Relaxed point defects in UZrB24 (R-3m)

Each is one defect in a periodic cell, named by the atoms that it adds and removes. Nearby atoms may have rearranged, and its site needn't be the most stable one. Unless it was free, the lattice is the bulk crystal's, which may come from another functional.

One interstitial H atom (B48HU2Zr2, net moment 0.1 μB), relaxed in r2SCAN with the lattice free:
53
Lattice="-5.2623 0 -0.014 0.0229 -3.0669 8.594 -10.5246 9.1346 -0.0514" pbc="T T T"
B -6.966 2.023 0.622
B -10.498 5.047 0.603
B -11.412 6.601 0.628
B -9.617 6.611 0.635
B -2.61 0.481 0.676
B -3.51 2.041 0.674
B -7.102 3.045 2.013
B -6.185 4.645 2.005
B -3.518 -0.017 2.116
B -1.731 -0.039 2.136
B -6.111 1.501 2.12
B -4.413 1.531 2.144
B -8.826 3.094 2.12
B -9.633 4.579 2.102
B -12.329 6.12 2.098
B -8.745 6.118 2.114
B -11.399 7.635 2.093
B -14.896 7.653 2.059
H -6.32 3.664 2.809
B -11.383 5.592 3.541
B -10.474 7.124 3.542
B -6.973 0.987 3.577
B -3.498 0.972 3.587
B -7.89 2.517 3.563
B -9.604 5.564 3.569
Zr -2.617 -1.494 4.264
Zr -10.393 2.922 4.43
B -6.12 0.488 4.944
B -7.844 3.502 4.929
B -12.214 5.051 4.903
B -8.742 5.061 4.929
B -5.222 -1.054 4.957
B -4.332 0.49 4.96
B -4.332 -1.586 6.415
B -0.846 -1.59 6.415
B -7 -0.037 6.392
B -3.436 -0.035 6.412
B -9.575 1.514 6.395
B -6.106 1.512 6.398
B -8.727 2.985 6.395
B -6.954 2.986 6.398
B -11.324 4.53 6.37
B -9.629 4.532 6.382
B -14.008 6.076 6.374
B -12.219 6.074 6.365
B -6.107 -0.557 7.844
B -5.21 0.994 7.842
B -12.217 4.024 7.834
B -8.746 4.022 7.845
B -13.113 5.576 7.825
B -4.318 -0.558 7.871
U -7.855 1.497 8.533
U -10.484 6.059 8.519
